Relaxed structures: P4mm PbTiO3(210) on F-43m AlSb(110)

3 cells of PbTiO3(210) on 4 of AlSb(110), with [1-20] along [1-10]; the film is strained by +0.1% and −0.5% in the plane and +0.5% along its normal. The learned potential PET-MAD placed the film on the substrate, for up to three pairs of terminations. DFT then relaxed up to 6 Å on each side of the interface, with the rest of the substrate held and the rest of the film rigid, and the same atoms of each slab alone.

The strained slab of P4mm PbTiO3(210) alone (99 O, 33 Pb and 33 Ti atoms), relaxed in r2SCAN+rVV10:
165
Lattice="8.7189 0 0 0 12.3304 0 0 0 33.6" pbc="T T F"
O 0.289 4.364 7.15
O 8.47 7.385 7.644
O 8.365 10.957 7.65
O 3.809 0.94 8.122
O 3.677 5.113 8.13
O 3.796 9.165 8.145
Ti 8.141 0.337 8.201
Ti 8.258 5.535 8.154
Ti 8.194 9.106 8.264
Pb 2.127 3.534 8.594
Pb 2.65 11.419 8.735
O 6.565 0.779 8.759
O 6.582 5.058 8.808
Pb 2.558 7.333 8.778
O 6.581 9.067 8.967
O 0.519 0.751 9.5
Ti 4.799 5.179 9.525
Ti 4.737 1.198 9.59
Ti 4.772 9.296 9.631
O 0.528 5.113 9.683
O 0.541 9.086 9.68
O 4.85 2.995 9.764
O 4.742 7.023 9.807
O 4.738 11.121 9.821
Pb 7.306 3.362 10.646
O 3.086 0.818 10.663
O 3.072 4.921 10.683
O 3.089 9.011 10.697
Pb 7.244 7.329 10.825
Pb 7.23 11.412 10.898
O 1.28 2.846 11.417
O 5.738 0.779 11.492
Ti 1.391 1.09 11.481
O 5.751 4.918 11.492
Ti 1.395 5.264 11.489
O 1.34 7.035 11.52
O 5.726 9.006 11.534
Ti 1.398 9.335 11.492
O 1.344 11.114 11.459
O 8.296 0.758 12.307
Pb 3.981 3.347 12.275
O 8.297 4.922 12.333
Pb 3.961 7.407 12.338
O 8.289 9.047 12.331
Pb 3.96 11.554 12.324
O 2.167 0.803 13.238
Ti 6.614 1.112 13.234
O 6.493 2.887 13.23
O 2.167 4.914 13.238
Ti 6.614 5.223 13.234
O 6.493 6.997 13.23
O 2.167 9.024 13.238
Ti 6.614 9.333 13.234
O 6.493 11.107 13.23
O 4.791 0.799 14.101
Pb 0.54 3.318 14.109
O 4.791 4.909 14.101
Pb 0.54 7.428 14.109
O 4.791 9.019 14.101
Pb 0.54 11.538 14.109
O 7.399 0.803 14.989
Ti 3.127 1.112 14.986
O 3.006 2.887 14.982
O 7.399 4.914 14.989
Ti 3.127 5.223 14.986
O 3.006 6.997 14.982
O 7.399 9.024 14.989
Ti 3.127 9.333 14.986
O 3.006 11.107 14.982
O 1.303 0.799 15.852
Pb 5.771 3.318 15.861
O 1.303 4.909 15.852
Pb 5.771 7.428 15.861
O 1.303 9.019 15.852
Pb 5.771 11.538 15.861
O 3.911 0.803 16.741
Ti 8.358 1.112 16.737
O 8.237 2.887 16.733
O 3.911 4.914 16.741
Ti 8.358 5.223 16.737
O 8.237 6.997 16.733
O 3.911 9.024 16.741
Ti 8.358 9.333 16.737
O 8.237 11.107 16.733
O 6.534 0.799 17.604
Pb 2.283 3.318 17.612
O 6.534 4.909 17.604
Pb 2.283 7.428 17.612
O 6.534 9.019 17.604
Pb 2.283 11.538 17.612
O 0.424 0.803 18.492
Ti 4.87 1.112 18.489
O 4.75 2.887 18.485
O 0.424 4.914 18.492
Ti 4.87 5.223 18.489
O 4.75 6.997 18.485
O 0.424 9.024 18.492
Ti 4.87 9.333 18.489
O 4.75 11.107 18.485
O 3.047 0.799 19.355
Pb 7.515 3.318 19.364
O 3.047 4.909 19.355
Pb 7.515 7.428 19.364
O 3.047 9.019 19.355
Pb 7.515 11.538 19.364
O 5.655 0.803 20.244
Ti 1.383 1.112 20.24
O 1.262 2.887 20.236
O 5.655 4.914 20.244
Ti 1.383 5.223 20.24
O 1.262 6.997 20.236
O 5.655 9.024 20.244
Ti 1.383 9.333 20.24
O 1.262 11.107 20.236
O 8.278 0.799 21.107
Pb 4.027 3.318 21.115
O 8.278 4.909 21.107
Pb 4.027 7.428 21.115
O 8.278 9.019 21.107
Pb 4.027 11.538 21.115
O 6.542 2.895 21.936
O 6.542 7.005 21.936
O 6.542 11.115 21.936
O 2.121 0.813 22.013
Ti 6.546 1.135 21.983
O 2.121 4.923 22.013
Ti 6.546 5.245 21.983
O 2.121 9.033 22.013
Ti 6.546 9.355 21.983
Pb 0.521 3.267 22.688
Pb 0.521 7.377 22.688
Pb 0.521 11.487 22.688
O 4.786 0.836 22.77
O 4.786 4.946 22.77
O 4.786 9.056 22.77
O 7.428 0.84 23.699
O 7.428 4.95 23.699
O 7.428 9.06 23.699
Ti 3.255 1.07 23.828
Ti 3.255 5.18 23.828
Ti 3.255 9.29 23.828
O 3.004 2.923 23.856
O 3.004 7.033 23.856
O 3.004 11.143 23.856
O 1.5 0.883 24.95
O 1.5 4.993 24.95
O 1.5 9.103 24.95
Ti 8.305 1.149 25.277
Pb 5.821 3.467 25.264
Ti 8.305 5.259 25.277
Pb 5.821 7.577 25.264
Ti 8.305 9.369 25.277
Pb 5.821 11.687 25.264
O 4.073 0.841 25.424
O 8.597 2.979 25.392
O 4.073 4.951 25.424
O 8.597 7.089 25.392
O 4.073 9.061 25.424
O 8.597 11.199 25.392
Pb 2.17 3.088 26.039
Pb 2.17 7.198 26.039
Pb 2.17 11.308 26.039
O 7.027 0.864 26.453
O 7.027 4.974 26.453
O 7.027 9.084 26.453

The interface (44 Al, 99 O, 33 Pb, 44 Sb and 33 Ti atoms), relaxed in r2SCAN+rVV10:
253
Lattice="8.7189 0 0 0 12.3304 0 0 0 56" pbc="T T F"
Sb 2.175 1.735 6.593
Sb 6.535 1.735 6.593
Sb 2.175 7.9 6.593
Sb 6.535 7.9 6.593
Al 4.353 0.486 7.403
Al 8.712 0.486 7.403
Al 4.353 6.652 7.403
Al 8.712 6.652 7.403
Al 2.182 3.056 8.921
Al 6.542 3.056 8.921
Al 2.182 9.221 8.921
Al 6.542 9.221 8.921
Sb 0.002 4.606 9.059
Sb 4.361 4.606 9.059
Sb 0.002 10.772 9.059
Sb 4.361 10.772 9.059
Al 4.359 0.02 11.219
Al 8.718 0.02 11.219
Sb 2.181 1.57 11.173
Sb 6.541 1.57 11.173
Al 4.359 6.186 11.219
Al 8.718 6.186 11.219
Sb 2.181 7.736 11.173
Sb 6.541 7.736 11.173
Al 2.18 3.083 13.376
Al 6.539 3.083 13.376
Sb 0 4.624 13.376
Sb 4.359 4.624 13.376
Al 2.18 9.248 13.376
Al 6.539 9.248 13.376
Sb 0 10.789 13.376
Sb 4.359 10.789 13.376
Al 0 0 15.556
Al 4.359 0 15.556
Sb 2.18 1.541 15.556
Sb 6.539 1.541 15.556
Al 0 6.165 15.556
Al 4.359 6.165 15.556
Sb 2.18 7.707 15.556
Sb 6.539 7.707 15.556
Al 2.18 3.083 17.735
Al 6.539 3.083 17.735
Sb 0 4.624 17.735
Sb 4.359 4.624 17.735
Al 2.18 9.248 17.735
Al 6.539 9.248 17.735
Sb 0 10.789 17.735
Sb 4.359 10.789 17.735
Al 0 0 19.915
Al 4.359 0 19.915
Sb 2.18 1.541 19.915
Sb 6.539 1.541 19.915
Al 0 6.165 19.915
Al 4.359 6.165 19.915
Sb 2.18 7.707 19.915
Sb 6.539 7.707 19.915
Al 2.18 3.083 22.095
Al 6.539 3.083 22.095
Sb 0 4.624 22.095
Sb 4.359 4.624 22.095
Al 2.18 9.248 22.095
Al 6.539 9.248 22.095
Sb 0 10.789 22.095
Sb 4.359 10.789 22.095
Al 4.361 0.086 24.204
Sb 6.546 7.609 24.21
Al 8.715 0.013 24.27
Sb 2.15 1.589 24.312
Sb 6.569 1.601 24.291
Al 0.028 6.098 24.346
Al 4.326 6.125 24.273
Sb 2.166 7.689 24.252
Sb 4.396 10.693 26.233
Al 6.578 9.188 26.32
Sb 4.305 4.508 26.44
Al 2.151 9.264 26.397
Sb 8.682 10.774 26.417
Al 6.63 3.173 26.472
Al 2.062 3.015 26.607
Sb 0.045 4.766 26.71
Al 4.418 0.371 27.865
Al 4.321 6.641 27.945
Sb 6.504 7.895 28.62
Sb 2.112 1.308 28.68
Sb 6.602 1.677 28.653
Sb 2.283 8.062 28.743
Al 8.561 12.104 28.726
Al 0.083 6.569 28.843
O 8.315 11.171 30.174
O 0.036 6.373 30.587
O 0.288 3.037 30.939
Pb 4.543 9.114 31.02
Pb 4.713 1.001 31.12
Pb 4.796 5.076 31.061
O 7.401 0.787 31.827
Pb 1.454 1.317 31.818
O 3.209 2.825 31.755
O 6.971 4.72 31.783
O 3.109 6.756 31.799
Ti 7.494 7.14 31.827
O 7.645 8.895 31.791
O 3.087 10.904 31.823
Ti 7.493 11.319 31.822
Ti 7.486 2.966 31.868
Pb 1.329 5.174 32.184
O 5.677 6.984 32.289
O 5.743 10.935 32.411
O 5.635 2.54 32.559
Pb 1.373 9.327 32.578
O 8.527 11.001 33.332
O 4.202 4.835 33.365
O 8.404 6.709 33.376
Ti 3.915 7.053 33.447
Ti 3.901 11.212 33.438
O 3.954 0.682 33.498
Ti 3.948 3.011 33.462
O 4.01 8.887 33.45
O 8.237 2.835 33.553
Pb 6.599 1.093 34.378
O 2.266 2.815 34.352
Pb 6.622 5.099 34.391
O 2.289 6.782 34.379
Pb 6.545 9.284 34.364
O 2.283 10.876 34.41
O 0.52 8.846 35.069
O 0.53 0.701 35.217
O 4.912 2.711 35.202
Ti 0.572 3.037 35.194
O 4.946 6.797 35.171
Ti 0.561 7.07 35.199
O 4.929 10.877 35.191
Ti 0.561 11.281 35.2
O 0.503 4.812 35.258
Pb 3.168 1.109 36.046
O 7.51 10.914 36.018
O 7.501 2.708 36.112
Pb 3.191 5.201 36.097
O 7.508 6.846 36.061
Pb 3.188 9.309 36.076
O 5.695 0.669 36.934
O 1.37 2.696 36.941
Ti 5.816 3.005 36.938
O 5.695 4.779 36.934
O 1.37 6.806 36.941
Ti 5.816 7.115 36.938
O 5.695 8.89 36.934
O 1.37 10.916 36.941
Ti 5.816 11.225 36.938
Pb 8.461 1.1 37.813
O 3.993 2.691 37.804
Pb 8.461 5.21 37.813
O 3.993 6.802 37.804
Pb 8.461 9.32 37.813
O 3.993 10.912 37.804
O 2.208 0.669 38.685
O 6.601 2.696 38.693
Ti 2.329 3.005 38.689
O 2.208 4.779 38.685
O 6.601 6.806 38.693
Ti 2.329 7.115 38.689
O 2.208 8.89 38.685
O 6.601 10.916 38.693
Ti 2.329 11.225 38.689
Pb 4.973 1.1 39.564
O 0.505 2.691 39.556
Pb 4.973 5.21 39.564
O 0.505 6.802 39.556
Pb 4.973 9.32 39.564
O 0.505 10.912 39.556
O 7.439 0.669 40.437
O 3.113 2.696 40.444
Ti 7.56 3.005 40.441
O 7.439 4.779 40.437
O 3.113 6.806 40.444
Ti 7.56 7.115 40.441
O 7.439 8.89 40.437
O 3.113 10.916 40.444
Ti 7.56 11.225 40.441
Pb 1.485 1.1 41.316
O 5.736 2.691 41.307
Pb 1.485 5.21 41.316
O 5.736 6.802 41.307
Pb 1.485 9.32 41.316
O 5.736 10.912 41.307
O 3.952 0.669 42.188
O 8.345 2.696 42.196
Ti 4.072 3.005 42.192
O 3.952 4.779 42.188
O 8.345 6.806 42.196
Ti 4.072 7.115 42.192
O 3.952 8.89 42.188
O 8.345 10.916 42.196
Ti 4.072 11.225 42.192
Pb 6.717 1.1 43.067
O 2.249 2.691 43.059
Pb 6.717 5.21 43.067
O 2.249 6.802 43.059
Pb 6.717 9.32 43.067
O 2.249 10.912 43.059
O 0.464 0.669 43.94
O 4.857 2.696 43.947
Ti 0.585 3.005 43.944
O 0.464 4.779 43.94
O 4.857 6.806 43.947
Ti 0.585 7.115 43.944
O 0.464 8.89 43.94
O 4.857 10.916 43.947
Ti 0.585 11.225 43.944
O 7.484 2.663 44.849
O 7.484 6.774 44.849
O 7.484 10.884 44.849
Pb 3.161 1.1 44.868
Pb 3.161 5.21 44.868
Pb 3.161 9.32 44.868
O 5.745 0.652 45.727
O 1.355 2.688 45.664
Ti 5.725 2.994 45.678
O 5.745 4.762 45.727
O 1.355 6.798 45.664
Ti 5.725 7.104 45.678
O 5.745 8.872 45.727
O 1.355 10.908 45.664
Ti 5.725 11.214 45.678
Pb 8.514 1.067 46.424
Pb 8.514 5.177 46.424
Pb 8.514 9.287 46.424
O 4.011 2.664 46.493
O 4.011 6.774 46.493
O 4.011 10.884 46.493
O 2.363 0.717 47.389
O 2.363 4.827 47.389
O 2.363 8.937 47.389
O 6.55 2.735 47.546
O 6.55 6.845 47.546
O 6.55 10.956 47.546
Ti 2.345 3.008 47.602
Ti 2.345 7.118 47.602
Ti 2.345 11.228 47.602
O 0.524 2.789 48.293
O 0.524 6.899 48.293
O 0.524 11.01 48.293
Pb 4.614 1 48.376
Pb 4.614 5.111 48.376
Pb 4.614 9.221 48.376
O 3.363 2.847 49.04
Ti 7.619 2.968 48.964
O 3.363 6.957 49.04
Ti 7.619 7.078 48.964
O 3.363 11.067 49.04
Ti 7.619 11.188 48.964
O 7.41 0.574 49.423
O 7.41 4.684 49.423
O 7.41 8.794 49.423

The strained slab of P4mm PbTiO3(210) alone (99 O, 33 Pb and 33 Ti atoms), relaxed in r2SCAN+rVV10:
165
Lattice="8.7189 0 0 0 12.3304 0 0 0 32" pbc="T T F"
O 0.104 2.754 6.669
O 0.104 6.864 6.668
O 0.104 10.975 6.668
Pb 4.884 0.896 7.032
Pb 4.884 5.006 7.032
Pb 4.884 9.116 7.032
O 7.207 0.761 7.695
O 3.05 2.704 7.656
O 7.207 4.871 7.695
O 3.05 6.814 7.656
O 7.207 8.981 7.695
O 3.05 10.925 7.656
Ti 7.511 3.048 7.807
Ti 7.51 7.158 7.807
Ti 7.51 11.268 7.807
Pb 1.281 1.262 7.891
Pb 1.281 5.372 7.891
Pb 1.281 9.482 7.891
O 5.595 2.774 8.143
O 5.595 6.884 8.143
O 5.595 10.994 8.143
O 4.098 0.703 9.227
O 4.098 4.813 9.227
O 4.098 8.924 9.227
Ti 3.872 2.97 9.268
Ti 3.872 7.081 9.268
Ti 3.872 11.191 9.268
O 8.332 2.73 9.41
O 8.331 6.84 9.41
O 8.332 10.95 9.41
O 2.288 2.745 10.282
O 2.288 6.855 10.282
O 2.288 10.965 10.282
Pb 6.595 1.044 10.361
Pb 6.595 5.154 10.361
Pb 6.595 9.264 10.361
O 0.509 0.683 11.14
O 4.944 2.687 11.053
Ti 0.577 3.032 11.115
O 0.509 4.793 11.14
O 4.944 6.797 11.053
Ti 0.577 7.142 11.115
O 0.509 8.903 11.14
O 4.944 10.907 11.053
Ti 0.577 11.252 11.115
Pb 3.177 1.126 11.951
O 7.502 2.71 12.001
Pb 3.177 5.236 11.951
O 7.502 6.82 12.001
Pb 3.177 9.346 11.951
O 7.502 10.93 12.001
O 5.693 0.666 12.842
O 1.368 2.692 12.85
Ti 5.814 3.001 12.846
O 5.693 4.776 12.842
O 1.368 6.803 12.85
Ti 5.814 7.111 12.846
O 5.693 8.886 12.842
O 1.368 10.913 12.85
Ti 5.814 11.222 12.846
Pb 8.459 1.096 13.721
O 3.991 2.688 13.713
Pb 8.459 5.207 13.721
O 3.991 6.798 13.713
Pb 8.459 9.317 13.721
O 3.991 10.908 13.713
O 2.206 0.666 14.594
O 6.599 2.692 14.601
Ti 2.327 3.001 14.598
O 2.206 4.776 14.594
O 6.599 6.803 14.601
Ti 2.327 7.111 14.598
O 2.206 8.886 14.594
O 6.599 10.913 14.601
Ti 2.327 11.222 14.598
Pb 4.971 1.096 15.473
O 0.503 2.688 15.464
Pb 4.971 5.207 15.473
O 0.503 6.798 15.464
Pb 4.971 9.317 15.473
O 0.503 10.908 15.464
O 7.437 0.666 16.345
Ti 7.558 3.001 16.349
O 7.437 4.776 16.345
Ti 7.558 7.111 16.349
O 7.437 8.886 16.345
Ti 7.558 11.222 16.349
O 3.111 2.692 16.353
O 3.111 6.803 16.353
O 3.111 10.913 16.353
Pb 1.483 1.096 17.224
O 5.734 2.688 17.216
Pb 1.483 5.207 17.224
O 5.734 6.798 17.216
Pb 1.483 9.317 17.224
O 5.734 10.908 17.216
O 3.95 0.666 18.097
O 8.343 2.692 18.104
Ti 4.071 3.001 18.101
O 3.95 4.776 18.097
O 8.343 6.803 18.104
Ti 4.071 7.111 18.101
O 3.95 8.886 18.097
O 8.343 10.913 18.104
Ti 4.071 11.222 18.101
Pb 6.715 1.096 18.976
O 2.247 2.688 18.967
Pb 6.715 5.207 18.976
O 2.247 6.798 18.967
Pb 6.715 9.317 18.976
O 2.247 10.908 18.967
O 0.462 0.666 19.848
O 0.462 4.776 19.848
O 0.462 8.886 19.848
O 4.855 2.692 19.856
Ti 0.583 3.001 19.852
O 4.855 6.803 19.856
Ti 0.583 7.111 19.852
O 4.855 10.913 19.856
Ti 0.583 11.222 19.852
Pb 3.159 1.096 20.776
O 7.482 2.66 20.757
Pb 3.159 5.206 20.776
O 7.482 6.77 20.757
Pb 3.159 9.316 20.776
O 7.482 10.88 20.757
O 5.743 0.648 21.635
O 1.353 2.684 21.573
Ti 5.723 2.99 21.587
O 5.743 4.758 21.635
O 1.353 6.794 21.573
Ti 5.723 7.101 21.587
O 5.743 8.868 21.635
O 1.353 10.905 21.573
Ti 5.723 11.211 21.587
Pb 8.512 1.063 22.333
Pb 8.512 5.173 22.333
Pb 8.512 9.283 22.333
O 4.009 2.661 22.401
O 4.009 6.771 22.401
O 4.009 10.881 22.401
O 2.361 0.713 23.298
O 2.361 4.823 23.298
O 2.361 8.933 23.298
O 6.548 2.732 23.454
Ti 2.343 3.005 23.511
O 6.548 6.842 23.454
Ti 2.343 7.115 23.511
O 6.548 10.952 23.454
Ti 2.343 11.225 23.511
O 0.522 2.786 24.202
O 0.522 6.896 24.202
O 0.522 11.006 24.202
Pb 4.612 0.997 24.284
Pb 4.612 5.107 24.284
Pb 4.612 9.217 24.284
O 3.361 2.843 24.949
Ti 7.617 2.964 24.873
O 3.361 6.953 24.949
Ti 7.617 7.074 24.873
O 3.361 11.064 24.949
Ti 7.617 11.184 24.873
O 7.408 0.57 25.331
O 7.408 4.68 25.331
O 7.408 8.79 25.331
